Relaxed surfaces of AcNi2Ga3 (Cmcm)

Miller indices refer to the conventional cell with roughly a = 10.2 Å, b = 7.8 Å, c = 5.1 Å. A slab's termination, or an adsorbate's site, needn't be the most stable one. Unless it was free, the lattice is the bulk crystal's, which may come from another functional.

A (110) slab with C added as an adsorbate (Ac4CGa12Ni8), relaxed in RPBE with the first 17 atoms held:
25
Lattice="5.2969 0 0 0 6.5488 0 0 0 27.6269" pbc="T T F"
Ga 1.324 4.274 6.802
Ga 3.973 5.322 6.892
Ac 1.324 0.941 7.706
Ni 2.67 4.004 8.81
Ni 5.276 4.004 8.81
Ga 3.973 2.053 9.446
Ga 3.973 6.029 9.514
Ga 1.324 5.367 10.407
Ga 1.324 2.73 10.541
Ni 0 0.794 11.263
Ni 2.648 0.794 11.263
Ac 3.973 4.028 12.13
Ga 1.324 5.888 12.997
Ga 3.973 0.572 13.317
Ac 1.324 2.432 14.183
Ni 0 5.666 15.051
Ni 2.648 5.666 15.051
Ga 3.973 3.734 15.669
Ga 3.973 1.044 15.915
Ga 1.324 0.45 16.923
Ga 1.324 4.392 16.869
Ni 2.69 2.457 17.567
Ni 5.256 2.457 17.567
Ac 3.973 5.554 18.498
C 3.973 3.028 18.684
